Relaxed structures: P63/mmc InSe(0001) on P42/mnm MgF2(101)

7 cells of InSe(0001) on 4 of MgF2(101), with [41-50] along [1-2-1]; the film is strained by +3.2% and −0.6% in the plane and −0.8% along its normal. The learned potential PET-MAD placed the film on the substrate, for up to three pairs of terminations. DFT then relaxed up to 6 Å on each side of the interface, with the rest of the substrate held and the rest of the film rigid, and the same atoms of each slab alone.

The interface (128 F, 42 In, 64 Mg and 42 Se atoms), relaxed in r2SCAN+rVV10:
276
Lattice="9.1727 5.495 0 -9.1727 5.495 0 0 0 57.6" pbc="T T F"
F -3.678 2.258 6.852
F 0.908 2.258 6.852
F -7.792 5.004 6.85
F -3.205 5.004 6.85
F 1.381 5.004 6.85
F 5.967 5.004 6.85
F -3.678 7.753 6.852
F 0.908 7.753 6.852
Mg 0.13 0.723 7.64
Mg -2.424 3.471 7.638
Mg 2.162 3.471 7.638
Mg -4.456 6.218 7.64
Mg 0.13 6.218 7.64
Mg 4.716 6.218 7.64
Mg -2.424 8.966 7.638
Mg 2.162 8.966 7.638
F -1.399 1.837 8.305
F -5.483 4.584 8.307
F -0.896 4.585 8.307
F 3.69 4.585 8.307
F -5.986 7.332 8.305
F -1.399 7.332 8.305
F 3.187 7.332 8.305
F -0.896 10.079 8.307
F 0.902 0.598 9.43
F -3.196 3.345 9.43
F 1.39 3.345 9.43
F -3.684 6.093 9.43
F 0.902 6.093 9.43
F 5.488 6.093 9.43
F -3.196 8.84 9.43
F 1.39 8.84 9.43
Mg 2.314 1.75 10.14
Mg -2.273 1.75 10.14
Mg -4.607 4.497 10.14
Mg -0.021 4.497 10.14
Mg 4.566 4.497 10.14
Mg -2.273 7.245 10.14
Mg 2.314 7.245 10.14
Mg -0.021 9.992 10.14
F -0.897 2.903 10.905
F 3.689 2.903 10.905
F -5.982 5.651 10.905
F -1.395 5.651 10.905
F 3.191 5.651 10.905
F 7.777 5.651 10.905
F -0.897 8.398 10.905
F 3.689 8.398 10.905
F 1.388 1.682 11.915
F -3.681 4.429 11.915
F 0.905 4.429 11.915
F 5.491 4.429 11.915
F -3.198 7.177 11.915
F 1.388 7.177 11.915
F 5.975 7.177 11.915
F 0.905 9.924 11.915
Mg -4.586 2.84 12.68
Mg 0 2.84 12.68
Mg 4.586 2.84 12.68
Mg -6.879 5.588 12.68
Mg -2.293 5.588 12.68
Mg 2.293 5.588 12.68
Mg 6.879 5.588 12.68
Mg 0 8.335 12.68
F -0.905 1.252 13.444
F -5.975 3.999 13.444
F -1.388 3.999 13.444
F 3.198 3.999 13.444
F -5.491 6.747 13.444
F -0.905 6.747 13.444
F 3.682 6.747 13.444
F -1.388 9.494 13.444
F -3.681 2.762 14.441
F 0.905 2.762 14.441
F -7.784 5.51 14.441
F -3.198 5.51 14.441
F 1.388 5.51 14.441
F 5.975 5.51 14.441
F -3.682 8.257 14.441
F 0.905 8.257 14.441
Mg 0 1.173 15.206
Mg -2.293 3.921 15.206
Mg 2.293 3.921 15.206
Mg -4.586 6.668 15.206
Mg 0 6.668 15.206
Mg 4.586 6.668 15.206
Mg -2.293 9.416 15.206
Mg 2.293 9.416 15.206
F -1.388 2.332 15.97
F 3.198 2.332 15.97
F -5.491 5.08 15.97
F -0.905 5.08 15.97
F 3.682 5.08 15.97
F 8.268 5.08 15.97
F -1.388 7.827 15.97
F 3.198 7.827 15.97
F 0.905 1.095 16.967
F -3.198 3.842 16.967
F 1.388 3.842 16.967
F 5.975 3.842 16.967
F -3.681 6.59 16.967
F 0.905 6.59 16.967
F 5.491 6.59 16.967
F 1.388 9.338 16.967
Mg -2.293 2.254 17.732
Mg 2.293 2.254 17.732
Mg -4.586 5.001 17.732
Mg 0 5.001 17.732
Mg 4.586 5.001 17.732
Mg -2.293 7.749 17.732
Mg 2.293 7.749 17.732
Mg 0 10.496 17.732
F -5.491 3.412 18.497
F -0.905 3.413 18.497
F 3.681 3.412 18.497
F -5.975 6.16 18.497
F -1.388 6.16 18.497
F 3.198 6.16 18.497
F 7.784 6.16 18.497
F -0.905 8.908 18.497
F -3.198 2.175 19.493
F 1.388 2.175 19.493
F -3.681 4.923 19.493
F 0.905 4.923 19.493
F 5.491 4.923 19.493
F -3.198 7.67 19.493
F 1.388 7.67 19.493
F 0.905 10.418 19.493
Mg -4.586 3.334 20.258
Mg 0 3.334 20.258
Mg 4.586 3.334 20.258
Mg -6.879 6.082 20.258
Mg -2.293 6.082 20.258
Mg 2.293 6.082 20.258
Mg 6.88 6.082 20.258
Mg 0 8.829 20.258
F -0.881 1.731 21.017
F -5.995 4.477 21.014
F -1.404 4.481 21.022
F 3.175 4.478 21.025
F -5.466 7.223 21.023
F -0.884 7.223 21.024
F 3.702 7.226 21.017
F -1.417 9.968 21.016
F -3.7 3.279 22.041
F 0.887 3.281 22.041
F 5.468 3.281 22.045
F -7.754 6.032 22.041
F -3.172 6.029 22.043
F 1.403 6.027 22.046
F 5.994 6.029 22.045
F 0.88 8.775 22.045
Mg 0.025 1.678 22.798
Mg -6.889 4.422 22.794
Mg -2.304 4.426 22.802
Mg 2.268 4.425 22.817
Mg 6.856 4.42 22.81
Mg -4.561 7.17 22.814
Mg 0.009 7.166 22.817
Mg 4.596 7.168 22.801
F -1.408 2.808 23.499
F 3.177 2.809 23.513
F -5.45 5.548 23.505
F 3.707 5.549 23.508
F 8.312 5.546 23.471
F -0.883 5.551 23.541
F -1.425 8.3 23.516
F 3.163 8.299 23.498
F 0.877 1.605 24.644
F -3.166 4.34 24.622
F 0.849 7.107 24.647
F 5.429 7.112 24.638
F 1.441 9.862 24.621
F 1.402 4.333 24.659
F 6.008 4.356 24.659
F -3.702 7.094 24.655
Mg -2.192 2.694 25.281
Mg 2.427 2.689 25.311
Mg -4.683 5.421 25.309
Mg 9.069 5.443 25.265
Mg 4.459 5.465 25.317
Mg -2.163 8.201 25.333
Mg 2.387 8.207 25.297
Mg -0.121 5.443 25.361
F -1.477 1.081 25.953
F -6 6.595 26.037
F 3.095 6.617 26.023
F -0.803 9.366 26.026
F -5.437 3.846 26.054
F -0.925 3.872 26.099
F 3.708 3.897 26.064
F -1.423 6.637 26.111
Se -3.403 4.879 28.64
Se 0.566 5.655 28.646
Se 4.52 6.422 28.7
Se -2.154 8.779 28.715
Se 1.805 9.576 28.666
Se -0.751 1.72 28.766
Se 3.116 2.505 28.773
In -5.135 3.282 29.874
In -1.188 4.083 29.893
In 2.749 4.858 29.929
In 0.086 7.975 29.892
In 1.424 0.891 29.989
In 6.681 5.618 29.968
In -3.842 7.172 29.954
In 1.417 0.894 32.749
In -5.138 3.261 32.693
In -1.206 4.054 32.702
In 2.725 4.837 32.717
In 6.658 5.61 32.736
In -3.828 7.177 32.732
In 0.102 7.967 32.702
Se -0.786 1.714 33.951
Se 3.145 2.499 33.951
Se -3.407 4.854 33.951
Se 0.524 5.639 33.951
Se 4.455 6.425 33.951
Se -2.096 8.78 33.951
Se 1.835 9.565 33.951
Se 1.423 0.892 37.068
Se -5.129 3.247 37.068
Se -1.198 4.032 37.068
Se 2.733 4.817 37.068
Se 6.664 5.602 37.068
Se -3.819 7.172 37.068
Se 0.112 7.957 37.068
In -0.778 1.703 38.308
In 3.154 2.488 38.308
In -3.398 4.843 38.308
In 0.533 5.628 38.308
In 4.464 6.413 38.308
In -2.088 8.768 38.308
In 1.843 9.553 38.308
In -0.779 1.698 41.103
In 3.153 2.483 41.103
In -3.399 4.838 41.103
In 0.532 5.623 41.103
In 4.463 6.408 41.103
In -2.089 8.763 41.103
In 1.842 9.548 41.103
Se 1.423 0.889 42.34
Se -5.129 3.244 42.34
Se -1.198 4.029 42.34
Se 2.733 4.814 42.34
Se 6.664 5.599 42.34
Se -3.819 7.169 42.34
Se 0.112 7.954 42.34
Se -0.787 1.708 45.459
Se 3.144 2.493 45.459
Se -3.408 4.848 45.459
Se 0.524 5.633 45.459
Se 4.455 6.418 45.459
Se -2.097 8.773 45.459
Se 1.834 9.558 45.459
In 1.414 0.898 46.696
In -5.138 3.253 46.696
In -1.207 4.038 46.696
In 2.724 4.823 46.696
In 6.655 5.608 46.696
In -3.828 7.178 46.696
In 0.103 7.963 46.696
In 1.42 0.911 49.495
In -5.132 3.266 49.495
In -1.201 4.051 49.495
In 2.731 4.836 49.495
In 6.662 5.621 49.495
In -3.821 7.191 49.495
In 0.11 7.976 49.495
Se -0.78 1.721 50.733
Se 3.151 2.506 50.733
Se -3.401 4.861 50.733
Se 0.53 5.646 50.733
Se 4.461 6.431 50.733
Se -2.09 8.786 50.733
Se 1.841 9.571 50.733

The strained slab of P63/mmc InSe(0001) alone (42 In and 42 Se atoms), relaxed in r2SCAN+rVV10:
84
Lattice="9.1727 5.495 0 -9.1727 5.495 0 0 0 35.84" pbc="T T F"
Se -0.783 1.717 6.892
Se 3.148 2.502 6.893
Se -3.403 4.858 6.892
Se 0.528 5.642 6.893
Se 4.459 6.429 6.891
Se -2.093 8.782 6.893
Se 1.838 9.568 6.893
In 1.417 0.909 8.134
In -5.134 3.264 8.134
In -1.203 4.048 8.133
In 2.728 4.833 8.134
In 6.659 5.618 8.134
In -3.824 7.189 8.135
In 0.107 7.973 8.134
In 1.412 0.9 10.932
In -5.14 3.256 10.932
In -1.209 4.041 10.932
In 2.723 4.826 10.932
In 6.653 5.61 10.932
In -3.83 7.181 10.932
In 0.102 7.966 10.933
Se -0.79 1.712 12.168
Se 3.141 2.497 12.168
Se -3.411 4.852 12.168
Se 0.521 5.637 12.168
Se 4.452 6.422 12.168
Se -2.1 8.777 12.168
Se 1.831 9.562 12.168
Se 1.419 0.89 15.284
Se -5.133 3.245 15.284
Se -1.202 4.03 15.284
Se 2.729 4.815 15.284
Se 6.66 5.6 15.284
Se -3.822 7.17 15.284
Se 0.109 7.955 15.284
In -0.781 1.7 16.524
In 3.15 2.486 16.524
In -3.402 4.84 16.524
In 0.529 5.625 16.524
In 4.46 6.41 16.524
In -2.092 8.765 16.524
In 1.839 9.55 16.524
In -0.782 1.695 19.319
In 3.149 2.48 19.319
In -3.403 4.835 19.319
In 0.528 5.62 19.319
In 4.459 6.405 19.319
In -2.093 8.76 19.319
In 1.838 9.545 19.319
Se 1.419 0.887 20.557
Se -5.133 3.241 20.557
Se -1.202 4.027 20.557
Se 2.729 4.811 20.557
Se 6.66 5.596 20.557
Se -3.823 7.166 20.557
Se 0.108 7.952 20.557
Se -0.791 1.706 23.676
Se 3.14 2.491 23.676
Se -3.411 4.846 23.676
Se 0.52 5.631 23.676
Se 4.451 6.416 23.676
Se -2.101 8.771 23.676
Se 1.83 9.556 23.676
In 1.41 0.896 24.912
In -5.142 3.251 24.912
In -1.211 4.036 24.912
In 2.72 4.821 24.912
In 6.651 5.606 24.912
In -3.832 7.176 24.912
In 0.099 7.961 24.912
In 1.416 0.908 27.711
In -5.136 3.263 27.711
In -1.204 4.048 27.711
In 2.727 4.833 27.711
In 6.658 5.618 27.711
In -3.825 7.188 27.711
In 0.106 7.973 27.711
Se -0.784 1.719 28.949
Se 3.147 2.504 28.949
Se -3.405 4.859 28.949
Se 0.526 5.644 28.949
Se 4.458 6.429 28.949
Se -2.094 8.784 28.949
Se 1.837 9.569 28.949
